Relaxed structures from a DFT study of a Si dangling bond (backed by one Ge, one O and one Si) near the interface of SiO2 on Si0.5Ge0.5(001) strained to Si

They can include metastable forms and reference structures, such as a clean host or a free molecule. Learned potentials proposed many of the starting structures, and made any amorphous part.

A reaction's end (Ge44H6O69Si89), relaxed in r2SCAN:
208
Lattice="10.8886 0 0 0 10.8886 0 0.5626 0.159 30.5215" pbc="T T T"
O 2.891 8.08 0.104
Si 1.492 1.347 0.313
O 8.406 2.631 0.293
Si 4.128 9.055 0.499
Si 4.38 4.154 0.636
Si 1.687 7.041 0.604
Si 9.162 9.092 0.746
Si 7.292 1.519 0.78
Si 7.599 7.272 0.763
Si 9.524 3.708 0.87
H 3.521 10.079 1.495
Si 2.795 5.377 1.902
Ge 5.715 2.8 2.04
Si 8.383 5.434 2.024
Ge 5.72 8.102 1.973
Ge 0.164 8.245 1.969
Ge 0.274 2.532 2.105
Si 8.298 10.804 2.126
Si 2.474 0.334 2.185
Ge 4.195 6.745 3.331
Ge 4.197 1.449 3.404
Si 1.517 4.072 3.416
Ge 9.727 6.804 3.44
Ge 9.668 1.283 3.519
Si 7.021 4.151 3.477
Si 1.467 9.558 3.482
Si 6.878 9.561 3.482
Si 2.885 2.813 4.847
Si 8.338 2.756 4.836
Ge 5.561 5.425 4.849
Si 2.886 8.185 4.759
Si 8.301 8.197 4.801
Ge 0.169 5.402 4.866
Ge 5.513 10.901 4.864
Ge 0.109 10.817 4.962
Ge 1.544 1.385 6.238
Ge 6.972 1.39 6.234
Ge 1.577 6.815 6.227
Ge 6.977 6.824 6.232
Si 4.158 9.516 6.235
Si 4.202 4.104 6.285
Si 9.659 4.065 6.261
Si 9.595 9.483 6.3
Si 8.301 5.405 7.628
Ge 5.581 8.216 7.644
Si 2.837 10.858 7.64
Ge 0.157 2.747 7.677
Ge 5.599 2.766 7.665
Si 2.873 5.438 7.676
Ge 0.151 8.168 7.651
Si 8.278 10.87 7.661
Ge 4.183 1.361 9.024
Ge 9.65 6.764 9.04
Ge 9.63 1.355 9.076
Si 1.545 4.084 9.069
Si 6.986 4.096 9.071
Ge 4.207 6.824 9.082
Si 1.508 9.533 9.058
Si 6.944 9.552 9.07
Si 8.301 8.171 10.402
Si 2.888 2.748 10.456
Si 8.306 2.76 10.486
Ge 5.604 5.421 10.483
Ge 11.031 5.384 10.468
Si 2.853 8.22 10.468
Ge 11.021 10.848 10.487
Ge 5.547 10.895 10.463
Si 9.594 9.484 11.826
Ge 1.561 1.362 11.864
Ge 6.912 1.408 11.885
Si 4.221 4.076 11.877
Si 9.663 4.07 11.898
Ge 1.539 6.784 11.855
Ge 7.009 6.818 11.879
Si 4.166 9.579 11.874
Ge 10.957 8.119 13.218
Ge 5.586 8.249 13.21
Si 8.216 10.808 13.181
Ge 11.07 2.731 13.276
Si 2.908 5.417 13.264
Si 8.341 5.42 13.299
Si 2.861 10.895 13.337
Ge 5.56 2.799 13.384
Ge 9.6 1.25 14.51
Ge 4.268 6.853 14.633
Si 1.455 9.445 14.563
Si 1.592 4.081 14.664
Si 6.913 9.544 14.681
Ge 4.171 1.401 14.835
Si 7.019 4.152 14.754
Ge 9.643 6.783 14.771
Si 10.934 10.724 15.867
Si 8.373 2.661 15.975
Si 2.8 8.17 15.973
Ge 11.128 5.388 16.104
Ge 5.817 5.715 16.13
Si 8.269 8.243 16.088
Si 3.025 3.002 16.228
Ge 5.614 10.889 16.188
O 1.086 0.898 16.558
Si 10.08 3.608 17.256
Si 7.314 1.167 17.43
Si 4.234 4.607 17.367
Si 1.831 6.584 17.403
Si 3.974 9.602 17.367
Si 9.441 9.758 17.38
Si 0.808 2 17.715
O 2.301 2.654 17.718
Ge 6.95 7.187 17.779
O 3.07 5.639 17.92
O 8.412 10.932 17.924
H 3.057 10.552 18.058
O 5.018 3.974 18.647
H 9.658 3.993 18.614
O 6.81 2.008 18.736
O 1.117 7.214 18.725
O 9.999 8.964 18.705
Si 5.343 8.555 18.891
O 11.226 1.181 19.029
Si 6.33 3.408 19.393
O 7.555 4.479 19.42
O 9.604 6.414 19.474
Si 10.643 7.671 19.454
Si 8.02 6.031 19.658
O 5.943 9.853 19.726
O 4.773 7.526 20.045
Si 10.935 1.232 20.616
O 5.867 3.117 20.898
O 11.049 8.138 20.949
O 9.343 1.178 20.97
O 0.682 2.61 21.14
O 7.748 6.329 21.246
Si 5.647 10.417 21.222
O 4.655 0.799 21.28
O 0.713 10.78 21.253
O 3.268 2.98 21.497
Si 4.723 2.351 21.738
Si 4.574 7.678 21.651
O 7.047 10.905 21.836
O 1.603 4.977 21.87
Si 10.94 9.444 21.896
Si 1.789 3.357 22.04
O 3.046 7.283 21.997
Si 8.603 0.268 22.102
O 4.941 9.21 22.053
O 9.36 9.726 22.146
O 5.53 6.687 22.487
Si 7.024 6.114 22.686
Si 2.333 6.077 22.805
O 6.988 4.556 23.146
O 5.204 2.532 23.277
O 0.789 9.167 23.296
O 8.743 1.004 23.525
O 1.518 2.84 23.544
O 3.476 5.252 23.603
O 1.327 6.679 23.908
O 7.728 6.964 23.873
Si 6.2 3.506 24.109
H 1.963 3.254 24.291
Si 0.675 8.05 24.455
O 10.033 7.743 24.784
Si 8.096 1.218 24.982
O 7.2 2.565 24.959
Si 3.913 5.128 25.144
O 5.333 4.37 25.171
Si 8.593 7.213 25.217
O 7.203 10.795 25.378
O 2.731 4.222 25.797
O 4.042 6.585 25.82
O 1.406 8.578 25.775
O 9.325 1.441 26.005
O 8.723 5.809 26.03
O 7.961 8.364 26.176
O 5.446 8.841 26.21
Si 6.895 9.564 26.396
H 2.816 10.6 26.362
O 0.761 2.684 26.656
Si 4.553 7.669 26.911
Si 2.148 9.425 26.933
Si 10.159 2.227 27.138
Si 2.038 3.567 27.104
O 9.362 3.602 27.493
Si 8.978 5.182 27.504
O 3.269 8.411 27.568
O 3.139 2.62 27.804
O 5.303 4.149 27.936
O 6.953 10.216 27.887
O 5.422 6.841 28.013
O 1.063 9.919 28.028
O 1.639 4.779 28.084
O 10.197 6.027 28.194
O 5.37 1.453 28.306
O 7.612 5.354 28.347
O 10.34 1.164 28.352
Si 4.555 2.831 28.543
Si 6.026 5.451 28.601
Si 6.196 0.236 28.987
Si 0.588 5.516 29.059
Si 11.018 10.749 29.061
O 9.905 9.736 29.688
O 1.401 6.704 29.804
O 5.165 10.136 29.781
H 7.792 7.239 29.865
O 7.264 0.903 29.987
O 4.376 3.176 30.116
O 10.904 4.451 30.112
O 5.742 5.409 30.206
O 0.966 0.32 30.354

A reaction's end (Ge44H6O69Si89), relaxed in r2SCAN:
208
Lattice="10.8886 0 0 0 10.8886 0 0.5626 0.159 30.5215" pbc="T T T"
O 2.855 8.174 0.17
Si 1.515 1.302 0.279
O 8.389 2.653 0.275
Si 4.37 4.166 0.635
Si 1.688 7.093 0.608
Si 7.429 7.43 0.746
Si 9.126 9.117 0.736
Si 3.887 9.372 0.673
Si 7.272 1.53 0.782
Si 9.269 3.928 0.772
H 10.143 3.443 1.911
Si 2.811 5.411 1.896
Si 2.723 0.07 1.992
Ge 5.689 2.788 2.037
Si 8.195 5.586 1.988
Ge 0.123 8.24 1.961
Ge 5.583 8.286 1.974
Si 8.298 10.824 2.127
Ge 0.572 2.243 2.251
Ge 4.222 6.768 3.328
Ge 4.223 1.351 3.364
Si 1.611 4.047 3.429
Ge 9.717 6.77 3.407
Si 1.502 9.55 3.428
Ge 9.684 1.244 3.539
Si 7.003 4.146 3.456
Si 6.909 9.549 3.504
Si 2.882 8.167 4.746
Si 2.955 2.744 4.834
Si 8.366 2.768 4.812
Ge 0.178 5.357 4.825
Ge 5.569 5.422 4.845
Si 8.329 8.169 4.802
Ge 5.555 10.886 4.88
Ge 0.16 10.769 4.953
Ge 1.567 1.364 6.23
Ge 7.004 1.393 6.225
Ge 1.578 6.789 6.2
Ge 6.99 6.811 6.231
Si 4.168 9.499 6.222
Si 4.234 4.074 6.274
Si 9.678 4.055 6.256
Si 9.623 9.458 6.295
Si 2.88 5.409 7.649
Si 8.319 5.396 7.625
Ge 0.171 8.142 7.648
Ge 5.587 8.201 7.637
Si 2.858 10.841 7.637
Si 8.304 10.857 7.646
Ge 0.175 2.728 7.664
Ge 5.634 2.759 7.667
Ge 4.208 1.347 9.015
Ge 9.667 6.75 9.04
Ge 9.652 1.336 9.07
Si 1.56 4.067 9.059
Si 7.014 4.086 9.075
Ge 4.216 6.798 9.065
Si 1.53 9.511 9.051
Si 6.96 9.54 9.055
Si 2.908 2.732 10.446
Si 8.314 8.161 10.395
Si 8.329 2.742 10.484
Ge 5.619 5.408 10.476
Ge 11.049 5.367 10.463
Si 2.871 8.197 10.461
Ge 11.042 10.829 10.479
Ge 5.567 10.88 10.456
Si 9.61 9.47 11.82
Ge 1.58 1.346 11.856
Ge 6.929 1.392 11.881
Si 4.237 4.061 11.871
Si 9.682 4.054 11.896
Ge 1.555 6.768 11.852
Ge 7.021 6.807 11.872
Si 4.185 9.561 11.865
Ge 10.972 8.106 13.213
Ge 5.601 8.236 13.207
Si 8.233 10.793 13.178
Ge 11.09 2.715 13.272
Si 2.926 5.402 13.26
Si 8.355 5.407 13.292
Si 2.879 10.879 13.329
Ge 5.575 2.784 13.379
Ge 9.617 1.236 14.505
Ge 4.283 6.84 14.63
Si 1.47 9.432 14.559
Si 1.609 4.066 14.661
Si 7.033 4.14 14.748
Si 6.928 9.53 14.68
Ge 4.186 1.386 14.831
Ge 9.655 6.771 14.766
Si 10.947 10.71 15.863
Si 8.388 2.648 15.968
Si 2.814 8.156 15.971
Ge 11.143 5.377 16.096
Ge 5.83 5.701 16.128
Si 8.28 8.227 16.088
Si 3.037 2.985 16.228
Ge 5.629 10.877 16.187
O 1.096 0.882 16.563
Si 10.092 3.599 17.248
Si 7.33 1.157 17.427
Si 4.248 4.591 17.366
Si 1.843 6.57 17.402
Si 3.987 9.589 17.365
Si 9.454 9.744 17.375
Si 0.815 1.99 17.713
O 2.311 2.64 17.718
Ge 6.961 7.173 17.784
O 3.083 5.625 17.917
O 8.426 10.919 17.921
H 3.07 10.541 18.053
O 5.035 3.965 18.648
H 9.664 3.99 18.603
O 6.831 2.002 18.733
O 1.127 7.195 18.724
O 10.013 8.951 18.7
Si 5.353 8.544 18.894
O 11.22 1.178 19.028
Si 6.347 3.398 19.395
O 7.57 4.471 19.431
O 9.614 6.407 19.487
Si 10.656 7.661 19.455
Si 8.03 6.024 19.669
O 5.95 9.846 19.726
O 4.783 7.52 20.053
Si 10.939 1.237 20.616
O 5.88 3.105 20.899
O 11.064 8.139 20.945
O 9.351 1.192 20.992
O 0.696 2.615 21.126
Si 5.653 10.416 21.219
O 4.657 0.794 21.275
O 7.754 6.324 21.257
O 0.718 10.784 21.251
O 3.28 2.983 21.496
Si 4.731 2.346 21.736
Si 4.582 7.678 21.659
O 7.052 10.912 21.83
O 1.615 4.983 21.853
Si 10.945 9.447 21.89
Si 1.798 3.364 22.03
O 3.052 7.291 22.006
Si 8.606 0.267 22.109
O 4.953 9.21 22.056
O 9.363 9.724 22.132
O 5.536 6.689 22.501
Si 7.03 6.115 22.7
Si 2.329 6.083 22.801
O 6.988 4.556 23.159
O 5.208 2.525 23.275
O 0.787 9.174 23.294
O 8.735 0.977 23.547
O 1.515 2.852 23.534
O 3.464 5.259 23.611
O 1.298 6.677 23.887
O 7.736 6.963 23.888
Si 6.196 3.502 24.114
H 1.954 3.265 24.284
Si 0.673 8.055 24.45
O 10.031 7.774 24.807
Si 8.088 1.213 25.001
O 7.197 2.564 24.965
O 5.319 4.36 25.172
Si 3.905 5.13 25.15
Si 8.595 7.228 25.235
O 7.194 10.801 25.425
O 2.715 4.237 25.806
O 4.038 6.582 25.832
O 1.436 8.567 25.757
O 9.32 1.448 26.018
O 8.745 5.823 26.047
O 7.948 8.366 26.199
O 5.433 8.835 26.207
Si 6.875 9.562 26.43
H 2.825 10.595 26.373
O 0.765 2.674 26.65
Si 4.551 7.666 26.923
Si 2.153 9.416 26.929
Si 10.164 2.228 27.144
Si 2.038 3.557 27.106
O 9.383 3.611 27.512
Si 8.991 5.19 27.516
O 3.265 8.404 27.581
O 3.151 2.616 27.79
O 5.31 4.163 27.937
O 6.895 10.188 27.931
O 5.435 6.842 28.014
O 1.042 9.905 28
O 1.627 4.742 28.116
O 10.204 6.027 28.229
O 5.395 1.482 28.316
O 10.35 1.17 28.361
O 7.627 5.355 28.364
Si 4.56 2.845 28.541
Si 6.037 5.458 28.608
Si 6.161 0.24 29.027
Si 11.015 10.735 29.046
Si 0.609 5.53 29.079
O 9.893 9.738 29.674
O 1.442 6.716 29.79
H 7.702 7.324 29.841
O 5.105 10.224 29.858
O 7.278 0.898 29.99
O 4.343 3.203 30.108
O 10.928 4.489 30.181
O 5.766 5.4 30.215
O 0.984 0.281 30.337

A reaction's end (Ge44H6O69Si89), relaxed in r2SCAN:
208
Lattice="10.8886 0 0 0 10.8886 0 0.5626 0.159 30.5215" pbc="T T T"
O 2.927 8.016 0.072
Si 1.457 1.335 0.273
O 8.414 2.636 0.268
Si 4.385 4.176 0.634
Si 1.702 7.03 0.576
Si 3.921 9.23 0.594
Si 9.15 9.091 0.733
Si 7.32 1.514 0.767
Si 7.526 7.325 0.776
Si 9.516 3.728 0.851
Si 2.525 10.71 1.789
Si 2.805 5.383 1.906
Ge 0.175 8.234 1.942
Ge 5.807 2.873 2.014
Si 8.38 5.477 1.995
Ge 5.633 8.215 1.95
Ge 0.27 2.537 2.054
Si 8.321 10.808 2.125
H 3.688 0.748 2.368
Ge 4.226 6.753 3.32
Si 1.523 4.049 3.381
Ge 9.755 6.794 3.428
Ge 9.702 1.288 3.498
Si 7.09 4.187 3.497
Si 1.511 9.51 3.487
Si 6.91 9.54 3.473
Ge 4.478 1.609 3.586
Si 8.383 2.745 4.837
Si 2.867 2.806 4.849
Ge 5.585 5.431 4.844
Si 2.905 8.142 4.774
Si 8.334 8.185 4.796
Ge 0.2 5.385 4.853
Ge 0.15 10.809 4.926
Ge 5.61 10.851 4.932
Ge 1.561 1.356 6.244
Ge 1.594 6.792 6.241
Ge 7.002 6.822 6.233
Si 4.165 9.495 6.245
Ge 7.032 1.403 6.273
Si 4.227 4.098 6.273
Si 9.689 4.061 6.262
Si 9.633 9.482 6.28
Si 8.323 5.398 7.628
Ge 0.169 8.16 7.648
Ge 5.605 8.207 7.649
Ge 0.183 2.74 7.676
Ge 5.613 2.763 7.671
Si 2.894 5.418 7.681
Si 2.859 10.845 7.652
Si 8.327 10.856 7.672
Ge 4.204 1.352 9.03
Ge 9.668 6.76 9.041
Ge 9.665 1.347 9.086
Si 1.569 4.069 9.076
Si 7.006 4.093 9.073
Ge 4.23 6.811 9.083
Si 1.525 9.518 9.062
Si 6.97 9.545 9.071
Si 8.318 8.162 10.407
Si 2.908 2.735 10.465
Si 8.325 2.751 10.485
Ge 5.625 5.414 10.489
Ge 11.051 5.377 10.466
Si 2.873 8.206 10.469
Ge 11.047 10.838 10.496
Ge 5.571 10.887 10.464
Si 9.61 9.476 11.828
Ge 1.581 1.352 11.874
Ge 6.931 1.402 11.887
Si 4.239 4.068 11.88
Si 9.68 4.064 11.898
Ge 1.556 6.775 11.857
Ge 7.026 6.812 11.885
Si 4.186 9.57 11.873
Ge 10.97 8.11 13.218
Ge 5.6 8.242 13.213
Si 8.232 10.8 13.183
Ge 11.084 2.723 13.278
Si 2.924 5.408 13.265
Si 8.358 5.412 13.302
Si 2.881 10.884 13.341
Ge 5.578 2.792 13.386
Ge 9.613 1.244 14.512
Ge 4.28 6.846 14.634
Si 1.466 9.438 14.562
Si 1.604 4.074 14.666
Si 6.927 9.538 14.684
Ge 4.188 1.395 14.835
Si 7.034 4.146 14.757
Ge 9.656 6.776 14.775
Si 10.946 10.718 15.868
Si 8.386 2.654 15.978
Si 2.806 8.159 15.97
Ge 11.14 5.381 16.106
Ge 5.829 5.71 16.13
Si 8.279 8.235 16.092
Si 3.037 2.994 16.228
Ge 5.629 10.884 16.189
O 1.096 0.893 16.559
Si 10.092 3.602 17.258
Si 7.327 1.161 17.434
Si 4.246 4.6 17.366
Si 1.84 6.576 17.409
Si 3.977 9.598 17.353
Si 9.454 9.751 17.381
Si 0.82 1.995 17.717
O 2.314 2.647 17.717
Ge 6.955 7.182 17.785
O 3.082 5.633 17.92
O 8.424 10.924 17.926
H 3.063 10.548 18.047
O 5.031 3.968 18.644
H 9.664 3.992 18.613
O 6.824 2.004 18.739
O 1.125 7.202 18.732
O 10.013 8.957 18.706
Si 5.333 8.548 18.882
O 11.236 1.175 19.03
Si 6.339 3.402 19.398
O 7.563 4.476 19.431
O 9.608 6.412 19.483
Si 10.651 7.665 19.462
Si 8.024 6.029 19.666
O 5.918 9.854 19.712
O 4.749 7.524 20.031
Si 10.931 1.23 20.615
O 5.865 3.108 20.898
O 9.337 1.171 20.956
O 11.054 8.138 20.954
O 0.669 2.612 21.138
O 7.744 6.336 21.25
Si 5.627 10.414 21.21
O 4.641 0.8 21.281
O 0.711 10.782 21.257
O 3.257 2.99 21.476
Si 4.551 7.675 21.638
Si 4.708 2.356 21.733
O 7.037 10.887 21.809
O 1.582 4.978 21.876
Si 10.938 9.447 21.901
Si 1.78 3.359 22.036
O 3.024 7.282 21.988
O 4.92 9.206 22.038
Si 8.589 0.261 22.085
O 9.356 9.725 22.14
O 5.508 6.679 22.465
Si 7.004 6.119 22.683
Si 2.313 6.081 22.808
O 6.973 4.559 23.14
O 5.174 2.547 23.273
O 0.785 9.174 23.304
O 8.701 1.004 23.504
O 1.524 2.83 23.537
O 3.459 5.258 23.602
O 1.314 6.687 23.915
O 7.682 6.977 23.877
Si 6.178 3.515 24.105
H 1.971 3.242 24.285
Si 0.65 8.055 24.459
O 9.999 7.75 24.748
Si 8.073 1.224 24.967
O 7.171 2.567 24.951
Si 3.895 5.133 25.144
O 5.321 4.387 25.168
Si 8.566 7.225 25.21
O 7.191 10.805 25.398
O 2.722 4.209 25.787
O 4.01 6.591 25.821
O 1.348 8.578 25.799
O 9.327 1.473 25.948
O 8.707 5.819 26.016
O 7.946 8.374 26.18
O 5.428 8.842 26.204
H 2.776 10.6 26.34
Si 6.874 9.569 26.41
O 0.757 2.672 26.671
Si 4.531 7.676 26.909
Si 2.118 9.433 26.936
Si 10.137 2.233 27.111
Si 2.034 3.562 27.102
O 9.348 3.612 27.47
Si 8.965 5.192 27.488
O 3.247 8.423 27.56
O 3.14 2.633 27.812
O 5.297 4.153 27.945
O 6.917 10.204 27.907
O 5.405 6.842 28.001
O 1.058 9.943 28.049
O 1.633 4.789 28.063
O 10.188 6.036 28.174
O 10.256 1.14 28.303
O 5.371 1.458 28.312
O 7.605 5.368 28.339
Si 4.555 2.831 28.555
Si 6.019 5.462 28.595
Si 6.165 0.227 29.013
Si 0.58 5.522 29.036
Si 10.953 10.755 29.041
O 9.867 9.705 29.663
O 1.393 6.7 29.79
O 5.134 10.162 29.826
H 7.78 7.256 29.869
O 7.254 0.901 29.998
O 4.405 3.17 30.137
O 10.896 4.453 30.085
O 5.748 5.42 30.204
O 0.816 0.391 30.356

A reaction's end (Ge44H6O69Si89), relaxed in r2SCAN:
208
Lattice="10.8886 0 0 0 10.8886 0 0.5626 0.159 30.5215" pbc="T T T"
O 2.864 8.154 0.136
O 8.378 2.663 0.253
Si 4.398 4.141 0.631
Si 1.692 7.079 0.588
Si 3.935 9.316 0.626
Si 1.318 1.236 0.709
Si 9.139 9.098 0.746
Si 7.283 1.537 0.764
Si 9.447 3.778 0.84
Si 7.5 7.344 0.759
Si 2.8 5.389 1.869
Ge 5.621 8.225 1.942
Ge 5.721 2.795 2.05
Si 8.312 5.491 1.996
Ge 0.139 8.226 1.964
Si 2.811 10.873 2.004
Si 8.279 10.816 2.117
Ge 0.105 2.629 2.177
Ge 4.205 6.76 3.306
Ge 4.218 1.384 3.36
Si 1.533 4.079 3.396
Ge 9.713 6.787 3.429
Si 1.49 9.548 3.431
Si 7.021 4.156 3.474
Si 6.879 9.549 3.485
Ge 9.62 1.26 3.56
Si 2.877 8.171 4.743
Si 2.889 2.762 4.79
Ge 5.557 5.431 4.833
Si 8.306 8.188 4.795
Si 8.322 2.761 4.857
Ge 0.172 5.393 4.853
Ge 0.146 10.805 4.931
Ge 5.532 10.895 4.872
Ge 1.55 1.379 6.226
Ge 6.963 1.391 6.249
Si 4.195 4.081 6.239
Ge 1.569 6.813 6.216
Ge 6.975 6.821 6.224
Si 4.155 9.507 6.22
Si 9.665 4.064 6.26
Si 9.612 9.481 6.274
Si 2.87 5.42 7.644
Si 8.301 5.406 7.622
Ge 0.15 8.167 7.644
Ge 5.578 8.211 7.635
Si 2.84 10.851 7.629
Si 8.29 10.864 7.646
Ge 0.161 2.74 7.668
Ge 5.585 2.771 7.659
Ge 4.181 1.355 9.018
Ge 9.65 6.764 9.034
Si 1.511 9.527 9.049
Ge 9.635 1.347 9.068
Si 1.548 4.08 9.057
Si 6.985 4.094 9.062
Ge 4.205 6.807 9.062
Si 6.949 9.547 9.055
Si 2.889 2.744 10.449
Si 8.301 8.169 10.397
Si 8.307 2.754 10.474
Ge 5.605 5.418 10.475
Ge 11.034 5.381 10.457
Si 2.856 8.208 10.454
Ge 11.026 10.842 10.48
Ge 5.553 10.891 10.451
Ge 1.541 6.78 11.848
Si 9.597 9.48 11.82
Ge 1.563 1.358 11.857
Ge 6.915 1.403 11.878
Si 4.223 4.071 11.87
Si 9.664 4.066 11.887
Ge 7.008 6.816 11.872
Si 4.171 9.571 11.86
Ge 10.96 8.116 13.213
Ge 5.588 8.246 13.204
Si 8.22 10.805 13.176
Ge 11.071 2.728 13.268
Si 2.912 5.413 13.257
Si 8.343 5.416 13.29
Si 2.866 10.888 13.326
Ge 5.563 2.795 13.377
Ge 9.605 1.246 14.505
Ge 4.271 6.849 14.627
Si 1.46 9.443 14.558
Si 1.594 4.076 14.657
Si 7.022 4.148 14.746
Si 6.916 9.54 14.677
Ge 4.174 1.394 14.828
Ge 9.644 6.779 14.764
Si 10.937 10.72 15.864
Si 8.377 2.658 15.969
Si 2.805 8.167 15.969
Ge 11.131 5.385 16.097
Ge 5.82 5.71 16.125
Si 8.269 8.236 16.084
Si 3.026 2.995 16.222
Ge 5.619 10.886 16.185
O 1.085 0.888 16.569
Si 10.082 3.606 17.25
Si 7.319 1.165 17.427
Si 4.238 4.599 17.362
Si 1.835 6.579 17.397
Si 3.979 9.599 17.366
Si 9.444 9.752 17.375
Si 0.808 1.999 17.718
O 2.302 2.651 17.713
Ge 6.95 7.183 17.779
O 3.073 5.633 17.913
O 8.416 10.927 17.92
H 3.062 10.55 18.055
O 5.022 3.97 18.644
H 9.655 3.996 18.605
O 6.818 2.007 18.733
O 1.122 7.208 18.719
O 10.005 8.96 18.702
Si 5.345 8.553 18.895
O 11.227 1.193 19.042
Si 6.334 3.404 19.392
O 7.557 4.478 19.425
O 9.609 6.411 19.471
Si 10.649 7.667 19.45
Si 8.025 6.03 19.657
O 5.945 9.849 19.734
O 4.769 7.525 20.048
Si 10.942 1.232 20.629
O 5.869 3.111 20.896
O 11.06 8.133 20.944
O 9.352 1.176 20.993
O 0.691 2.605 21.162
O 7.759 6.333 21.246
Si 5.655 10.409 21.232
O 4.664 0.792 21.295
O 0.721 10.774 21.255
O 3.277 2.978 21.518
Si 4.733 2.347 21.748
Si 4.578 7.67 21.656
O 7.056 10.895 21.847
O 1.604 4.972 21.901
Si 10.951 9.436 21.896
O 3.053 7.274 22.011
Si 8.612 0.255 22.117
Si 1.797 3.352 22.063
O 4.951 9.2 22.061
O 9.37 9.713 22.146
O 5.536 6.672 22.483
Si 7.035 6.112 22.685
Si 2.342 6.073 22.829
O 7.013 4.551 23.141
O 5.226 2.53 23.283
O 0.802 9.159 23.296
O 8.755 0.972 23.551
O 1.53 2.829 23.565
O 3.486 5.242 23.619
O 1.35 6.684 23.942
O 7.726 6.966 23.876
Si 6.227 3.504 24.11
H 1.988 3.233 24.309
Si 0.68 8.056 24.467
O 10.035 7.744 24.776
Si 8.111 1.21 25.005
O 7.228 2.566 24.961
O 5.364 4.375 25.169
Si 3.937 5.12 25.155
Si 8.596 7.215 25.217
O 7.207 10.803 25.423
O 2.771 4.198 25.817
O 4.049 6.577 25.832
O 1.382 8.605 25.797
O 9.343 1.434 26.027
O 8.733 5.809 26.027
O 7.966 8.362 26.183
O 5.448 8.834 26.203
Si 6.894 9.555 26.42
H 2.831 10.602 26.364
O 0.784 2.677 26.664
Si 4.56 7.667 26.916
Si 2.159 9.435 26.945
Si 10.18 2.231 27.149
Si 2.059 3.559 27.119
O 9.385 3.609 27.494
Si 8.991 5.187 27.501
O 3.273 8.408 27.567
O 3.147 2.615 27.849
O 5.308 4.165 27.922
O 6.928 10.172 27.925
O 5.438 6.846 28.014
O 1.648 4.774 28.091
O 1.105 9.948 28.065
O 5.413 1.461 28.249
O 10.209 6.034 28.191
O 7.627 5.352 28.347
O 10.37 1.186 28.38
Si 4.598 2.829 28.523
Si 6.041 5.458 28.599
Si 6.176 0.235 28.997
Si 0.602 5.533 29.056
Si 11.033 10.761 29.08
O 9.918 9.746 29.69
O 1.42 6.726 29.78
H 7.76 7.276 29.85
O 5.106 10.221 29.818
O 7.262 0.914 29.976
O 4.452 3.128 30.111
O 10.924 4.47 30.123
H 2.451 2.294 30.23
O 5.76 5.394 30.203
O 0.964 0.325 30.394
